Relaxed point defects in Ca4ZrN4 (P-1)

Each is one defect in a periodic cell, named by the atoms that it adds and removes. Nearby atoms may have rearranged, and its site needn't be the most stable one. Unless it was free, the lattice is the bulk crystal's, which may come from another functional.

V in place of one Zr atom (Ca48N48VZr11, charge +1), relaxed in r2SCAN:
108
Lattice="-9.1772 -0.2507 8.7605 9.1807 -0.2447 8.7653 -7.7566 11.384 -0.0089" pbc="T T T"
Ca -0.679 1.517 1.682
Ca -4.585 7.181 1.695
Zr -3.114 4.043 2.046
Zr -6.998 9.749 2.037
N -1.924 2.831 3.3
N -5.828 8.528 3.303
N -7.734 11.237 3.333
N -3.858 5.512 3.36
Ca -4.087 1.305 3.526
Ca 2.045 1.334 3.543
Ca -7.964 7.005 3.512
Ca -1.846 7 3.529
Ca -5.915 4.089 3.721
Ca 0.212 4.088 3.731
Ca -9.797 9.783 3.688
Ca -3.678 9.783 3.712
Ca -1.009 1.353 5.021
Ca -4.886 7.044 5.026
Ca -2.842 4.138 5.213
Ca -6.721 9.836 5.194
N -3.066 -0.076 5.366
N 3.061 -0.054 5.375
N 1.136 2.622 5.443
N -6.937 5.606 5.399
N -0.815 5.628 5.38
N -8.858 8.312 5.41
N -2.731 8.299 5.433
N -4.992 2.625 5.453
Zr -3.799 1.394 6.684
Zr 2.313 1.407 6.701
Zr -7.68 7.107 6.678
Zr -1.586 7.076 6.701
N -2.116 2.581 7.033
N 4.021 2.585 7.006
N -12.103 8.271 7.001
N -5.975 8.272 7.015
N 0.12 8.256 7.029
Ca -10.097 9.648 7.028
Ca -3.978 9.643 7.043
N -8.212 2.591 7.057
Ca -6.235 3.946 7.073
Ca -0.119 3.954 7.065
N -2.603 6.26 8.338
N 1.377 0.644 8.378
N -4.713 0.663 8.376
N 7.503 0.669 8.389
N 3.636 6.337 8.366
N -8.582 6.36 8.371
Ca -0.938 1.136 8.709
Ca 5.19 1.138 8.699
Ca -6.977 1.196 8.727
Ca -4.881 6.802 8.709
Ca 1.337 6.841 8.696
Ca -10.902 6.851 8.691
Ca -3.028 3.986 8.85
Ca -9.006 4.096 8.839
Ca 3.166 4.052 8.815
Ca -12.933 9.749 8.798
Ca -6.841 9.732 8.81
Ca -0.698 9.761 8.811
N -11.323 4.554 9.148
N 0.857 4.563 9.147
N -9.143 10.23 9.131
N -3.005 10.221 9.131
N -15.238 10.289 9.132
N -5.438 4.432 9.431
Ca -1.537 6.923 10.422
Ca 2.342 1.243 10.469
Ca -3.812 1.266 10.468
N -1.806 2.624 10.5
N 4.36 2.617 10.486
Ca -7.636 6.88 10.464
N -11.763 8.315 10.48
N -5.651 8.266 10.48
N 0.479 8.32 10.475
N -7.749 2.724 10.564
Zr -0.082 3.795 10.813
Zr -10.065 9.485 10.811
Zr -3.953 9.466 10.799
V -6.25 3.766 10.92
N -5.147 2.682 11.99
N -6.876 5.12 12.049
N 1.096 2.584 12.08
N -0.814 5.272 12.12
N -8.882 8.245 12.069
N -2.772 8.254 12.052
N -4.685 10.949 12.111
N -10.822 10.979 12.117
Ca -1.035 1.059 12.31
Ca -4.885 6.711 12.268
Ca -2.863 3.866 12.476
Ca -6.739 9.517 12.475
Ca -4.077 1.116 13.799
Ca 2.046 1.101 13.791
Ca -7.965 6.796 13.806
Ca -1.826 6.804 13.776
Ca -5.915 3.891 13.966
Ca 0.216 3.892 13.975
Ca -9.789 9.569 13.977
Ca -3.659 9.569 13.951
N -3.887 5.359 14.132
N -0.009 -0.321 14.167
N -1.93 2.367 14.197
N -5.818 8.023 14.174
Zr -4.618 6.837 15.443
Zr -0.74 1.165 15.475
Ca -3.147 3.712 15.825
Ca -7.029 9.403 15.811

V in place of one Zr atom (Ca24N24VZr5, charge +1), relaxed in HSE06:
54
Lattice="8.3603 5.696 -0.0012 0.8169 -5.4453 -8.7593 -0.8204 5.9407 -8.7665" pbc="T T T"
Ca 6.155 4.744 -17.442
N 4.022 3.435 -14.325
N 0.018 0.334 -14.179
Ca 2.036 1.834 -13.991
Ca 6.325 4.618 -13.817
Ca 5.098 1.853 -12.493
Ca 7.351 7.559 -12.515
Ca 1.027 -1.068 -12.322
Ca 3.272 4.632 -12.345
N 5.294 6.115 -12.166
N 3.06 0.421 -12.12
N 1.132 3.125 -12.084
N 7.246 3.1 -12.09
Zr 4.562 7.58 -10.851
Zr 2.307 1.917 -10.836
Zr 8.406 1.898 -10.81
N 1.756 -2.62 -10.453
Ca 3.751 -1.257 -10.461
N 4.018 3.07 -10.52
Ca 6.021 4.449 -10.464
N 6.232 8.783 -10.504
Ca -0.12 4.477 -10.448
N 7.404 1.082 -9.178
N 3.671 6.826 -9.164
N 1.4 1.197 -9.144
Ca 5.127 1.615 -8.809
Ca 7.429 7.333 -8.825
Ca 1.412 7.397 -8.798
Ca 0.995 -1.08 -8.68
Ca 3.149 4.544 -8.714
N 7.037 5.022 -8.375
N 0.855 5.132 -8.357
N 4.544 -0.778 -8.104
Ca 2.37 1.689 -7.06
Ca 8.484 1.743 -7.116
Ca 4.553 7.464 -7.073
N 2.252 -2.465 -6.962
N 4.369 3.082 -7.048
N 6.569 8.84 -7.043
Zr -0.066 4.301 -6.717
Zr 6.06 4.288 -6.724
V 3.745 -1.429 -6.618
N 3.129 -0.084 -5.491
N 1.112 3.059 -5.467
N 7.251 3.082 -5.481
N 5.293 5.778 -5.426
Ca 5.113 1.527 -5.254
Ca 7.319 7.262 -5.227
Ca 1.035 -1.357 -5.037
Ca 3.266 4.326 -5.045
Ca 2.019 1.604 -3.72
Ca 6.344 4.386 -3.561
N -0.007 0.203 -3.369
N 4.162 2.832 -3.32

V in place of one Zr atom (Ca24N24VZr5, atomic moments summing to 0.3 μB), loosely relaxed in HSE06:
54
Lattice="8.3603 5.696 -0.0012 0.8169 -5.4453 -8.7593 -0.8204 5.9407 -8.7665" pbc="T T T"
N 4.015 3.443 -14.329
N 0.021 0.327 -14.178
Ca 2.045 1.833 -13.989
Ca 6.316 4.607 -13.823
Ca 7.346 7.565 -12.514
Ca 5.115 1.783 -12.438
Ca 3.274 4.628 -12.354
Ca 1.027 -1.073 -12.327
N 2.994 0.43 -12.164
N 5.299 6.113 -12.177
N 1.126 3.137 -12.087
N 7.25 3.11 -12.081
Zr 2.294 1.914 -10.85
Zr 4.554 7.576 -10.87
Zr 8.405 1.892 -10.789
N 1.765 -2.619 -10.488
Ca 3.818 -1.214 -10.502
N 4 3.08 -10.535
Ca -0.113 4.472 -10.455
Ca 6.016 4.458 -10.484
N 6.238 8.765 -10.516
N 1.379 1.197 -9.16
N 3.657 6.832 -9.183
N 7.526 1.16 -9.064
Ca 5.199 1.598 -8.867
Ca 7.413 7.331 -8.821
Ca 1.388 7.394 -8.824
Ca 0.995 -1.096 -8.71
Ca 6.975 -1.129 -8.727
Ca 3.159 4.545 -8.722
N 7.033 5.021 -8.399
N 0.869 5.112 -8.36
N 4.552 -0.746 -8.072
Ca 2.387 1.68 -7.09
Ca 8.517 1.775 -7.059
N 4.372 3.08 -7.071
Ca 4.536 7.487 -7.086
N 6.559 8.847 -7.055
N 2.248 -2.463 -6.971
Zr -0.073 4.297 -6.725
Zr 6.058 4.291 -6.747
V 3.74 -1.422 -6.611
N 3.116 -0.08 -5.489
N 1.105 3.046 -5.49
N 7.244 3.103 -5.476
N 5.285 5.784 -5.473
Ca 5.11 1.521 -5.28
Ca 7.309 7.267 -5.223
Ca 3.262 4.318 -5.074
Ca 1.029 -1.345 -5.031
Ca 2.017 1.608 -3.726
Ca 6.311 4.404 -3.542
N -0.005 0.197 -3.356
N 4.147 2.778 -3.369
